Relaxed surfaces of GeAs (Pbam)

Miller indices refer to the conventional cell with roughly a = 15.7 Å, b = 10.9 Å, c = 3.8 Å. A slab's termination, or an adsorbate's site, needn't be the most stable one. Unless it was free, the lattice is the bulk crystal's, which may come from another functional.

A (100) slab (12 As and 12 Ge atoms), relaxed in r2SCAN:
24
Lattice="3.774 0 0 0 10.9205 0 0 0 27.2883" pbc="T T F"
Ge 0 5.561 6.857
As 1.887 2.064 7.536
As 1.887 6.928 7.681
Ge 0 3.469 8.202
As 0 9.851 8.868
Ge 1.887 0.443 9.369
Ge 1.887 5.926 9.95
As 0 4.413 10.461
Ge 0 8.928 11.135
As 1.887 1.449 11.651
As 1.887 7.533 11.816
Ge 0 0.086 12.43
Ge 0 10.835 14.858
As 1.887 3.387 15.473
As 1.887 9.472 15.638
Ge 0 1.992 16.153
As 0 6.508 16.827
Ge 1.887 4.994 17.338
Ge 1.887 10.478 17.92
As 0 1.069 18.42
Ge 0 7.452 19.086
As 1.887 3.992 19.607
As 1.887 8.856 19.753
Ge 0 5.359 20.431

A (110) slab (24 As and 24 Ge atoms), relaxed in r2SCAN with the first 20 atoms held:
48
Lattice="3.774 0 0 0 19.2223 0 0 0 30.5055" pbc="T T F"
Ge 0 18.174 11.38
Ge 0 8.659 11.519
As 1.887 13.023 12.505
As 0 5.074 12.61
Ge 1.887 15.456 12.816
As 1.887 8.799 13.083
Ge 1.887 6.353 13.552
Ge 0 18.278 13.829
As 0 15.883 14.346
As 1.887 0.423 14.569
As 1.887 5.781 15.937
As 0 9.543 16.16
Ge 0 7.148 16.677
Ge 1.887 19.073 16.954
As 1.887 16.628 17.422
Ge 1.887 9.97 17.69
As 0 1.13 17.896
As 1.887 12.403 18.001
Ge 0 16.768 18.986
Ge 0 7.252 19.125
As 0 3.34 7.187
As 1.887 18.746 7.338
Ge 0 0.937 7.647
Ge 1.887 12.929 8.016
As 1.887 10.443 8.442
Ge 1.887 3.783 8.706
As 0 14.212 8.93
As 1.887 6.213 9.014
Ge 0 10.556 9.987
Ge 0 1.061 10.158
Ge 0 6.41 10.554
As 1.887 16.773 10.685
As 1.887 2.474 10.819
Ge 0 12.8 10.961
Ge 0 12.627 19.544
As 1.887 3.73 19.686
As 1.887 8.654 19.821
Ge 0 19.016 19.952
Ge 0 5.143 20.348
Ge 0 14.871 20.519
As 1.887 19.214 21.491
As 0 11.214 21.576
Ge 1.887 2.421 21.799
As 1.887 14.983 22.063
Ge 1.887 12.498 22.49
Ge 0 5.267 22.858
As 1.887 6.68 23.167
As 0 2.864 23.318

A (210) slab (24 As and 24 Ge atoms), relaxed in r2SCAN with the first 26 atoms held:
48
Lattice="3.774 0 0 0 26.9679 0 0 0 29.294" pbc="T T F"
As 0 21.567 11.39
As 0 5.401 11.498
Ge 1.887 6.92 11.96
As 1.887 17.898 12.185
As 1.887 24.626 12.204
Ge 0 26.187 12.379
As 0 10.797 13.356
Ge 0 18.551 13.613
Ge 0 20.996 13.772
As 1.887 14.107 14.138
As 1.887 7.176 14.399
Ge 0 8.712 14.641
Ge 1.887 24.102 14.638
Ge 0 0.133 14.653
Ge 1.887 11.71 14.656
As 1.887 1.668 14.895
As 1.887 21.705 15.156
Ge 0 14.816 15.522
Ge 0 17.261 15.681
As 0 25.015 15.938
Ge 0 9.625 16.915
As 1.887 11.186 17.09
As 1.887 17.915 17.109
Ge 1.887 1.924 17.334
As 0 3.444 17.796
As 0 14.245 17.904
As 0 2.019 6.989
As 1.887 5.331 7.759
Ge 0 26.872 8.205
Ge 1.887 2.952 8.272
As 1.887 25.436 8.412
Ge 0 6.075 9.132
Ge 0 8.565 9.221
Ge 0 0.833 10.552
As 1.887 2.383 10.699
As 1.887 9.072 10.74
Ge 1.887 20.067 10.969
Ge 1.887 15.746 18.325
As 1.887 6.461 18.595
As 1.887 26.74 18.554
Ge 0 8.012 18.742
Ge 0 0.28 20.073
Ge 0 2.769 20.162
As 1.887 10.376 20.882
Ge 1.887 5.892 21.022
Ge 0 8.94 21.089
As 1.887 3.513 21.535
As 0 6.826 22.305

A (120) slab (36 As and 36 Ge atoms), relaxed in r2SCAN with the first 32 atoms held:
72
Lattice="3.774 0 0 0 33.4696 0 0 0 29.3393" pbc="T T F"
As 0 14.126 11.525
Ge 0 10.38 11.613
Ge 0 20.25 11.966
As 0 22.696 12.111
As 0 29.29 12.066
Ge 0 31.736 12.211
Ge 0 8.137 12.565
As 0 4.391 12.653
Ge 0 12.29 13.147
As 1.887 32.854 13.291
Ge 1.887 22.696 13.7
Ge 1.887 5.37 13.904
As 1.887 16.163 13.947
As 1.887 7.852 14.11
Ge 0 19.693 14.353
As 1.887 12.076 14.687
As 1.887 24.956 14.653
Ge 0 17.34 14.987
As 1.887 29.181 15.23
As 1.887 20.87 15.392
Ge 1.887 31.663 15.435
Ge 1.887 14.336 15.639
As 1.887 4.179 16.048
Ge 0 24.742 16.192
As 0 32.642 16.686
Ge 0 28.896 16.774
Ge 0 5.297 17.128
As 0 14.337 17.228
As 0 7.742 17.273
Ge 0 16.782 17.373
Ge 0 26.653 17.727
As 0 22.907 17.815
Ge 0 15.331 7.17
As 0 21.802 7.578
As 0 2.898 7.753
Ge 0 26.736 7.944
As 1.887 14.156 8.079
Ge 0 24.192 8.477
As 1.887 31.128 8.776
Ge 1.887 3.763 9.089
Ge 1.887 21.588 9.14
As 1.887 6.195 9.456
As 1.887 27.016 9.515
Ge 0 1.296 9.685
Ge 0 32.309 9.809
As 1.887 23.918 10.034
As 1.887 10.673 10.064
Ge 1.887 13.147 10.284
Ge 1.887 29.278 10.465
As 1.887 19.534 10.559
As 1.887 2.163 11.014
Ge 0 6.211 11.023
As 1.887 1.401 18.326
Ge 0 30.822 18.316
As 1.887 17.498 18.781
Ge 1.887 7.755 18.874
Ge 1.887 23.885 19.056
As 1.887 13.115 19.305
As 1.887 26.359 19.275
Ge 0 4.723 19.53
Ge 0 2.267 19.654
As 1.887 10.017 19.824
As 1.887 30.838 19.883
Ge 1.887 15.445 20.199
Ge 1.887 33.27 20.25
As 1.887 5.905 20.564
Ge 0 12.84 20.863
As 1.887 22.877 21.26
Ge 0 10.297 21.395
As 0 0.665 21.586
As 0 15.231 21.761
Ge 0 21.702 22.169
